Relaxed structures: ZnTa2O6

In ZnTa2O6, one Ta atom in 8 was replaced by Sc, Mn or Te. All runs used one cell of 36 atoms, in which the atoms and the lattice relaxed.

Sc substituting for Ta in ZnTa2O6 (P42/mnm), 1 in 8, spin-polarized, relaxed in r2SCAN (VASP):
36
Lattice="-4.7307 4.7307 0 -4.7724 -4.7724 0 4.7516 0.0208 9.2584" pbc="T T T"
O -3.287 -3.287 0.001
O -1.486 -1.486 0.001
Zn 0 0 0.024
O -0.98 0.98 1.506
Ta -2.365 2.365 1.542
O -3.751 3.751 1.506
Ta -2.386 -2.386 1.592
O -3.804 -0.969 1.613
O -5.699 0.927 1.613
O -3.314 -3.314 2.999
O -1.459 -1.459 2.999
O -6.16 -1.43 2.967
O -3.343 1.388 2.967
Ta -4.752 -0.021 3.069
Sc 0 0 3.066
Zn -2.386 -2.386 4.623
O -3.86 -0.913 4.625
O -5.643 0.871 4.625
O 0.937 -0.937 4.735
O -0.937 0.937 4.735
Zn -2.365 2.365 4.658
Ta 0 0 6.103
Ta -4.752 -0.021 6.181
O -1.42 -1.42 6.275
O -3.352 1.379 6.31
O 1.42 1.42 6.275
O -1.379 3.352 6.31
O -0.981 -3.792 7.628
O -3.792 -0.981 7.628
Ta -2.386 -2.386 7.705
O 0.959 -0.959 7.662
O -0.959 0.959 7.662
Ta -2.365 2.365 7.75
O -1.485 -1.485 9.236
Zn 0 0 9.223
O 1.485 1.485 9.236

Sc substituting for Ta in ZnTa2O6 (P42/mnm), 1 in 8, spin-polarized, relaxed in PBEsol (VASP) (doubtful):
36
Lattice="-4.7264 4.7264 0 -4.7689 -4.7689 0 4.7477 0.0212 9.2168" pbc="T T T"
O -3.286 -3.286 0.005
O -1.483 -1.483 0.005
Zn 0 0 0.028
O -0.98 0.98 1.498
Ta -2.363 2.363 1.545
O -3.746 3.746 1.498
Ta -2.384 -2.384 1.592
O -3.799 -0.97 1.603
O -5.696 0.927 1.603
O -3.312 -3.312 3.002
O -1.456 -1.456 3.002
O -6.153 -1.427 2.958
Ta -4.748 -0.021 3.047
Sc 0 0 3.038
O -3.342 1.384 2.958
Zn -2.384 -2.384 4.607
O -3.854 -0.914 4.605
O -5.641 0.872 4.605
Zn -2.363 2.363 4.637
O 0.939 -0.939 4.703
O -0.939 0.939 4.703
Ta -4.748 -0.021 6.147
Ta 0 0 6.068
O -1.419 -1.419 6.241
O 1.419 1.419 6.241
O -3.351 1.376 6.283
O -1.376 3.351 6.283
O -0.981 -3.788 7.595
O -3.788 -0.981 7.595
O 0.958 -0.958 7.618
O -0.958 0.958 7.618
Ta -2.384 -2.384 7.689
Ta -2.363 2.363 7.718
O -1.48 -1.48 9.193
Zn 0 0 9.179
O 1.48 1.48 9.193

Mn substituting for Ta in ZnTa2O6 (P42/mnm), 1 in 8, spin-polarized, relaxed in r2SCAN (VASP):
36
Lattice="-4.7118 4.7118 0 -4.7196 -4.7196 0 4.7157 0.0039 9.154" pbc="T T T"
O -3.254 -3.254 0.011
O -6.179 -1.467 0.01
O -1.466 -1.466 0.011
O -3.252 1.459 0.01
Zn 0 0 0.101
Ta -2.36 -2.36 1.595
O -3.762 -0.957 1.606
O -5.669 0.95 1.606
Ta -2.356 2.356 1.573
O -0.946 0.946 1.684
O -3.766 3.766 1.684
O -3.359 -3.359 2.955
O -6.109 -1.397 2.979
O -1.36 -1.36 2.955
Ta -4.716 -0.004 3.041
Mn 0 0 3.041
O -3.323 1.389 2.979
O 0.881 -0.881 4.494
O -0.881 0.881 4.494
Zn -2.36 -2.36 4.561
O -3.816 -0.903 4.581
O -5.615 0.896 4.581
Zn -2.356 2.356 4.577
Ta 0 0 6.003
Ta -4.716 -0.004 6.128
O -1.402 -1.402 6.176
O -3.318 1.393 6.178
O 1.402 1.402 6.176
O -1.393 3.318 6.178
O 0.961 -0.961 7.493
O -0.961 0.961 7.493
O -0.963 -3.757 7.561
Ta -2.36 -2.36 7.633
O -3.757 -0.963 7.561
Ta -2.356 2.356 7.647
Zn 0 0 9.11

Mn substituting for Ta in ZnTa2O6 (P42/mnm), 1 in 8, spin-polarized, relaxed in PBEsol (VASP) (doubtful):
36
Lattice="-4.7106 4.7106 0 -4.713 -4.713 0 4.7118 0.0012 9.1072" pbc="T T T"
O -3.251 -3.251 0.013
O -6.17 -1.459 0.013
O -1.462 -1.462 0.013
O -3.254 1.457 0.013
Zn 0 0 0.103
Ta -2.357 -2.357 1.582
O -3.754 -0.959 1.604
O -5.67 0.957 1.604
Ta -2.355 2.355 1.566
O -0.943 0.943 1.695
O -3.768 3.768 1.695
O -3.376 -3.376 2.93
O -1.337 -1.337 2.93
O -6.102 -1.391 2.968
Ta -4.712 -0.001 3.036
Mn 0 0 3.023
O -3.322 1.389 2.968
O 0.873 -0.873 4.445
O -0.873 0.873 4.445
Zn -2.357 -2.357 4.537
Zn -2.355 2.355 4.548
O -3.808 -0.905 4.561
O -5.616 0.903 4.561
Ta 0 0 5.989
O -1.397 -1.397 6.142
Ta -4.712 -0.001 6.103
O -3.316 1.395 6.139
O 1.397 1.397 6.142
O -1.395 3.316 6.139
O -0.961 -3.752 7.526
O -3.752 -0.961 7.526
O 0.962 -0.962 7.45
O -0.962 0.962 7.45
Ta -2.357 -2.357 7.59
Ta -2.355 2.355 7.599
Zn 0 0 9.07

Te substituting for Ta in ZnTa2O6 (P42/mnm), 1 in 8, spin-polarized, relaxed in r2SCAN (VASP):
36
Lattice="-4.7379 4.7379 0 -4.7475 -4.7475 0 4.7427 0.0048 9.2685" pbc="T T T"
O -3.27 -3.27 0.001
O -6.219 -1.482 0.003
O -1.477 -1.477 0.001
Zn -4.743 -0.005 0.013
O -3.266 1.472 0.003
Ta -2.374 -2.374 1.52
Ta -2.369 2.369 1.546
O -3.777 -0.971 1.645
O -5.709 0.961 1.645
O -0.954 0.954 1.568
O -3.784 3.784 1.568
O -3.32 -3.32 3.023
O -6.151 -1.413 2.977
O -1.428 -1.428 3.023
O -3.335 1.403 2.977
Ta -4.743 -0.005 3.075
Te 0 0 3.062
O -3.85 -0.898 4.632
O -5.636 0.888 4.632
Zn -2.369 2.369 4.627
Zn -2.374 -2.374 4.652
O 0.91 -0.91 4.682
O -0.91 0.91 4.682
Ta -4.743 -0.005 6.181
Ta 0 0 6.216
O -1.405 -1.405 6.295
O -3.339 1.399 6.285
O 1.405 1.405 6.295
O -1.399 3.339 6.285
O -0.971 -3.776 7.616
O -3.776 -0.971 7.616
Ta -2.374 -2.374 7.713
O 0.968 -0.968 7.654
O -0.968 0.968 7.654
Ta -2.369 2.369 7.702
Zn -4.743 -0.005 9.227

Te substituting for Ta in ZnTa2O6 (P42/mnm), 1 in 8, spin-polarized, relaxed in PBEsol (VASP):
36
Lattice="-4.7403 4.7403 0 -4.7508 -4.7508 0 4.7455 0.0053 9.2341" pbc="T T T"
O -3.274 -3.274 0
O -6.221 -1.481 0.002
O -1.477 -1.477 0
Zn -4.746 -0.005 0.013
O -3.27 1.47 0.002
Ta -2.375 -2.375 1.512
O -0.958 0.958 1.546
Ta -2.37 2.37 1.541
O -3.783 3.783 1.546
O -3.778 -0.973 1.637
O -5.713 0.962 1.637
O -3.316 -3.316 3.015
O -6.153 -1.413 2.965
O -1.435 -1.435 3.015
O -3.338 1.402 2.965
Ta -4.746 -0.005 3.062
Te 0 0 3.05
Zn -2.375 -2.375 4.638
O -3.85 -0.9 4.614
O -5.641 0.89 4.614
Zn -2.37 2.37 4.613
O 0.915 -0.915 4.676
O -0.915 0.915 4.676
Ta -4.746 -0.005 6.156
Ta 0 0 6.201
O -1.404 -1.404 6.275
O -3.343 1.398 6.264
O 1.404 1.404 6.275
O -1.398 3.343 6.264
O -0.974 -3.777 7.586
O -3.777 -0.974 7.586
O 0.97 -0.97 7.629
O -0.97 0.97 7.629
Ta -2.375 -2.375 7.686
Ta -2.37 2.37 7.673
Zn -4.746 -0.005 9.182
